Relaxed structures from a DFT study of rutile TiO2; (001) film at 0% biaxial strain

They can include metastable forms, forms that only their symmetry keeps from distorting, and reference structures, such as a clean host or a free molecule. Many lattices were held, and may come from another functional. Learned potentials proposed many of the starting structures, and made any amorphous part.

A crystal, started in the rutile structure (TiO2), relaxed in PBEsol while clamped as a (001) film:
{"group": "I2_12_12_1", "cell": {"a": 6.496, "b": 6.496, "c": 11.757}, "sites": [["O", "4a", 0.0541, 0.5, 0.25], ["O", "4a", 0.0551, 0.5, 0.75], ["O", "8d", 0.0545, 0.4999, 0.9997], ["O", "8d", 0.2499, 0.1951, 0.3751], ["O", "8d", 0.2499, 0.1958, 0.1252], ["Ti", "4a", 0.2426, 0, 0.75], ["Ti", "4b", 0.25, 0.0072, 0], ["Ti", "8d", 0.2449, 0.4948, 0.375]]}

A crystal, started in the rutile structure (TiO2), relaxed in r2SCAN+rVV10 while clamped as a (001) film:
{"group": "P4_2/mnm", "cell": {"a": 4.584, "c": 2.951}, "sites": [["O", "4f", 0.1956, 0.1956, 0], ["Ti", "2b", 0, 0, 0.5]]}

A crystal, started in the rutile structure (TiO2), relaxed in LDA while clamped as a (001) film:
{"group": "P4_2/mnm", "cell": {"a": 4.552, "c": 2.919}, "sites": [["O", "4f", 0.196, 0.196, 0], ["Ti", "2b", 0, 0, 0.5]]}
